Relaxed structures: F-43m ZnTe(110) on Fm-3m Na2Te(111)

4 cells of ZnTe(110) on 5 of Na2Te(111), with [1-10] along [1-21]; the film is strained by +4.9% and +2.8% in the plane and −2.4% along its normal. The learned potential PET-MAD placed the film on the substrate, for up to three pairs of terminations. DFT then relaxed up to 6 Å on each side of the interface, with the rest of the substrate held and the rest of the film rigid, and the same atoms of each slab alone.

The interface (50 Na, 61 Te and 36 Zn atoms), relaxed in r2SCAN+rVV10:
147
Lattice="0 8.8469 0 -12.7694 -4.4234 0 0 0 51.2" pbc="T T F"
Na -10.213 -2.946 6.597
Na -12.767 1.477 6.597
Na -7.659 1.477 6.597
Na -2.552 1.477 6.597
Na -5.106 5.901 6.597
Te -12.765 -1.472 7.466
Te -7.657 -1.472 7.466
Te -10.211 2.951 7.466
Te -5.104 2.951 7.466
Te -2.55 7.375 7.466
Na -12.762 -4.418 8.567
Na -10.208 0.006 8.567
Na -5.101 0.006 8.567
Na -7.655 4.429 8.567
Na -2.547 4.429 8.567
Na -7.666 -1.478 10.629
Na -10.22 2.946 10.629
Na -5.112 2.945 10.629
Na -0.004 2.945 10.629
Na -2.558 7.369 10.629
Te -10.216 0 11.678
Te -5.108 0 11.678
Te 0 0 11.678
Te -7.662 4.424 11.678
Te -2.554 4.423 11.678
Na -10.216 -2.949 12.72
Na -7.662 1.474 12.72
Na -2.554 1.474 12.72
Na -5.108 5.898 12.72
Na 0 5.898 12.72
Na -10.216 0 14.805
Na -5.108 0 14.805
Na 0 0 14.805
Na -7.662 4.424 14.805
Na -2.554 4.423 14.805
Te -10.216 -2.949 15.848
Te -7.662 1.474 15.848
Te -2.554 1.474 15.848
Te -5.108 5.898 15.848
Te 0 5.898 15.848
Na -7.662 -1.474 16.891
Na -10.216 2.949 16.891
Na -5.108 2.949 16.891
Na 0 2.949 16.891
Na -2.554 7.372 16.891
Na -10.216 -2.949 18.976
Na -7.662 1.474 18.976
Na -2.554 1.474 18.976
Na -5.108 5.898 18.976
Na 0 5.898 18.976
Te -7.662 -1.474 20.019
Te -10.216 2.949 20.019
Te -5.108 2.949 20.019
Te 0 2.949 20.019
Te -2.554 7.372 20.019
Na -0.002 8.842 20.932
Na -2.555 4.424 20.988
Na -10.21 0.004 21.053
Na -5.122 0.002 21.082
Na -7.644 4.434 21.079
Na -7.642 -1.498 23.134
Na -5.104 3.005 23.096
Na -12.752 -1.465 23.159
Na -10.191 2.988 23.24
Na -2.578 7.366 23.185
Te -2.515 4.443 23.998
Te -10.251 0.019 24.112
Te -5.137 -0.025 24.198
Te -7.574 4.464 24.2
Te -12.736 -4.39 24.816
Na -7.667 1.475 24.907
Na -2.744 1.59 24.971
Na -10.078 -2.834 25.235
Na -0.009 5.77 25.235
Na -4.925 5.916 25.337
Zn -0.648 0.034 27.452
Te -2.249 6.687 27.616
Te -8.609 2.268 27.729
Te -8.496 -2.122 27.75
Te -2.158 2.241 27.806
Zn -7.308 0.114 28.346
Zn -7.323 4.456 28.255
Zn -1.051 4.5 28.324
Te -11.744 4.464 29.663
Zn -10.17 -2.216 29.799
Te -11.676 0.049 29.819
Zn -10.196 2.302 29.849
Te -5.252 4.467 29.84
Zn -3.685 6.684 29.809
Te -5.248 0.037 29.888
Zn -3.726 2.237 29.873
Te -8.522 -2.173 31.922
Zn -6.969 0.039 31.949
Zn -0.521 0.052 31.857
Te -8.508 2.266 31.927
Zn -6.948 4.477 31.929
Zn -0.558 4.473 31.934
Te -2.093 6.69 31.935
Te -2.089 2.257 31.965
Zn -10.138 -2.164 34.024
Te -11.69 0.049 34.023
Te -5.305 0.049 34.023
Zn -10.138 2.26 34.024
Zn -3.753 2.26 34.024
Te -11.69 4.472 34.023
Te -5.305 4.473 34.023
Zn -3.753 6.683 34.024
Te -8.497 -2.163 36.123
Zn -6.945 0.048 36.124
Zn -0.561 0.048 36.124
Te -8.497 2.261 36.123
Te -2.112 2.261 36.123
Zn -6.945 4.471 36.124
Zn -0.561 4.471 36.124
Te -2.112 6.684 36.123
Zn -10.138 -2.164 38.224
Te -11.69 0.049 38.222
Te -5.305 0.049 38.222
Zn -10.138 2.26 38.224
Zn -3.753 2.26 38.224
Te -11.69 4.472 38.222
Te -5.305 4.473 38.222
Zn -3.753 6.683 38.224
Te -8.51 -2.155 40.33
Zn -6.956 0.055 40.3
Zn -0.571 0.055 40.3
Te -8.51 2.268 40.33
Te -2.125 2.268 40.33
Zn -6.956 4.479 40.3
Zn -0.571 4.479 40.3
Te -2.125 6.691 40.33
Te -11.684 0.063 42.411
Te -5.299 0.063 42.411
Te -11.684 4.487 42.411
Te -5.299 4.487 42.411
Zn -10.141 -2.149 42.472
Zn -10.141 2.274 42.472
Zn -3.756 2.274 42.472
Zn -3.756 6.698 42.472
Zn -7.415 0.063 43.937
Zn -1.03 0.063 43.937
Zn -7.415 4.487 43.937
Zn -1.03 4.486 43.937
Te -8.623 -2.147 44.629
Te -8.623 2.276 44.629
Te -2.239 2.276 44.629
Te -2.239 6.699 44.629

The strained slab of F-43m ZnTe(110) alone (36 Te and 36 Zn atoms), relaxed in r2SCAN+rVV10:
72
Lattice="0 8.8469 0 -12.7694 -4.4234 0 0 0 30.24" pbc="T T F"
Te -8.613 -2.148 6.616
Te -8.613 2.275 6.615
Te -2.228 2.277 6.616
Te -2.228 6.696 6.617
Zn -7.407 0.063 7.308
Zn -1.024 0.063 7.31
Zn -7.407 4.487 7.308
Zn -1.021 4.487 7.308
Zn -10.133 -2.149 8.772
Te -11.675 0.063 8.836
Te -5.29 0.063 8.835
Zn -10.133 2.275 8.772
Zn -3.748 2.274 8.771
Te -11.675 4.486 8.835
Te -5.29 4.487 8.834
Zn -3.747 6.697 8.771
Te -8.505 -2.155 10.914
Zn -6.95 0.055 10.942
Zn -0.566 0.056 10.942
Te -8.503 2.268 10.914
Te -2.12 2.268 10.913
Zn -6.95 4.479 10.942
Zn -0.565 4.479 10.942
Te -2.121 6.693 10.914
Zn -10.13 -2.163 13.02
Te -11.681 0.049 13.018
Te -5.297 0.049 13.018
Zn -10.13 2.26 13.02
Zn -3.745 2.26 13.02
Te -11.681 4.473 13.018
Te -5.297 4.473 13.018
Zn -3.745 6.684 13.02
Te -8.489 -2.162 15.118
Zn -6.937 0.048 15.12
Zn -0.553 0.048 15.12
Te -8.489 2.261 15.118
Te -2.104 2.261 15.118
Zn -6.937 4.472 15.12
Zn -0.553 4.472 15.12
Te -2.104 6.684 15.118
Zn -10.13 -2.163 17.22
Te -11.681 0.049 17.218
Te -5.297 0.049 17.218
Zn -10.13 2.26 17.22
Zn -3.745 2.26 17.22
Te -11.681 4.473 17.218
Te -5.297 4.473 17.218
Zn -3.745 6.684 17.22
Te -8.502 -2.155 19.326
Zn -6.948 0.055 19.296
Zn -0.563 0.055 19.296
Te -8.502 2.268 19.326
Te -2.117 2.268 19.326
Zn -6.948 4.479 19.296
Zn -0.563 4.479 19.296
Te -2.117 6.692 19.326
Te -11.676 0.063 21.406
Te -5.291 0.063 21.406
Te -11.676 4.487 21.406
Te -5.291 4.487 21.406
Zn -10.133 -2.149 21.468
Zn -10.133 2.275 21.468
Zn -3.748 2.275 21.468
Zn -3.748 6.698 21.468
Zn -7.407 0.063 22.933
Zn -1.022 0.063 22.933
Zn -7.407 4.487 22.933
Zn -1.022 4.487 22.933
Te -8.615 -2.147 23.625
Te -8.615 2.276 23.625
Te -2.231 2.276 23.625
Te -2.231 6.7 23.625
